Relaxed structures: In0.75Ga0.25As/In0.375Al0.125Ga0.5As on In0.5Al0.5As(001)

Each layer is strained to the substrate's lattice, and an alloy is one quasirandom cell.

Bulk In0.375Al0.125Ga0.5As, strained in its (001) plane (2 Al, 16 As, 8 Ga and 6 In atoms), relaxed in r2SCAN+rVV10:
32
Lattice="8.3099 0 0 0 8.3099 0 0 0 11.512" pbc="T T T"
In 0 4.185 0.666
Ga 4.158 4.195 0.666
In 4.156 8.285 0.674
In 8.308 8.278 0.67
As 6.127 4.249 2.133
As 2.187 4.253 2.131
As 2.076 8.214 2.251
As 6.233 8.213 2.251
In 2.117 2.114 3.646
In 6.194 2.112 3.65
Al 2.109 6.197 3.641
Ga 6.195 6.193 3.647
As 8.309 6.121 4.975
As 0.001 2.181 5.148
As 4.152 6.227 5.088
As 4.155 2.07 5.26
Ga -0.001 4.193 6.514
Ga 4.155 4.186 6.527
In 0.002 8.266 6.524
Ga 4.157 8.269 6.542
As 2.077 4.167 7.892
As 6.232 4.171 7.89
As 2.183 8.3 8
As 6.132 8.3 7.996
Al 2.108 2.111 9.308
Ga 6.197 2.115 9.308
Ga 2.111 6.199 9.293
Ga 6.2 6.202 9.297
As -0.001 2.077 10.619
As 0.001 6.232 10.572
As 4.152 2.188 10.732
As 4.155 6.135 10.684

A superlattice of the two layers (3 Al, 48 As, 15 Ga and 30 In atoms), relaxed in r2SCAN:
96
Lattice="8.3099 0 0 0 8.3099 0 0 0 35.5247" pbc="T T T"
In 0.005 4.211 0.845
Ga 4.152 4.209 0.796
In 0.006 8.245 0.78
In 4.151 8.252 0.783
As 2.201 4.203 2.28
As 6.112 4.191 2.26
As 2.089 8.265 2.35
As 6.224 8.279 2.328
In 2.146 2.095 3.826
In 6.167 2.095 3.82
In 2.15 6.216 3.945
In 6.171 6.217 3.894
As 8.308 2.09 5.287
As 8.292 6.225 5.378
As 4.16 2.077 5.503
As 4.189 6.235 5.591
Ga 4.173 0.031 6.905
In 8.283 0.035 6.884
Ga 4.176 4.125 6.899
In 8.284 4.124 6.884
As 2.178 0.004 8.303
As 2.171 4.15 8.283
As 6.122 0.099 8.395
As 6.135 4.057 8.376
Ga 6.169 2.091 9.843
In 2.127 2.089 9.853
In 2.142 6.219 9.852
In 6.177 6.221 9.85
As 8.203 2.066 11.218
As 0.004 6.25 11.329
As 4.251 2.164 11.378
As 4.161 6.139 11.492
In 8.291 4.122 12.819
In 4.177 0.031 12.889
In 8.285 0.039 12.87
Ga 4.181 4.118 12.867
As 2.168 4.103 14.27
As 6.147 4.129 14.32
As 2.08 0.041 14.414
As 6.228 0.023 14.466
In 2.117 6.183 15.853
In 6.198 6.186 15.913
In 2.117 2.121 15.976
In 6.199 2.124 15.993
As 0.02 6.202 17.382
As 0.007 2.096 17.504
As 4.14 6.145 17.498
As 4.153 2.18 17.618
In 0.01 4.201 19.025
Ga 4.153 4.214 18.992
In 0.006 8.254 18.977
In 4.149 8.271 19.018
As 2.197 4.265 20.465
As 6.121 4.261 20.453
As 2.066 8.203 20.574
As 6.242 8.199 20.56
In 2.117 2.113 21.948
In 6.195 2.108 21.941
Al 2.11 6.199 21.965
Ga 6.193 6.194 21.964
As 8.308 6.121 23.277
As 8.309 2.183 23.435
As 4.152 6.229 23.391
As 4.158 2.068 23.547
Ga 4.156 4.182 24.811
Ga 8.309 4.191 24.798
In 0.002 8.27 24.804
Ga 4.158 8.271 24.826
As 2.075 4.165 26.164
As 6.234 4.17 26.161
As 2.184 8.302 26.268
As 6.132 8.302 26.263
Al 2.106 2.109 27.565
Ga 6.198 2.114 27.562
Ga 2.111 6.201 27.55
Ga 6.201 6.204 27.554
As 0.001 6.245 28.818
As 8.309 2.064 28.861
As 4.156 6.131 28.928
As 4.152 2.194 28.971
In 0.001 4.181 30.386
Ga 4.158 4.193 30.418
In 4.156 8.291 30.401
In 8.308 8.28 30.439
As 6.146 4.241 31.856
As 2.168 4.25 31.852
As 2.097 8.219 31.986
As 6.211 8.219 31.989
Al 2.105 6.191 33.349
In 2.113 2.122 33.373
In 6.199 2.118 33.386
Ga 6.196 6.184 33.355
As 0.001 6.192 34.66
As 4.147 6.129 34.762
As 0.006 2.098 34.875
As 4.15 2.179 34.975
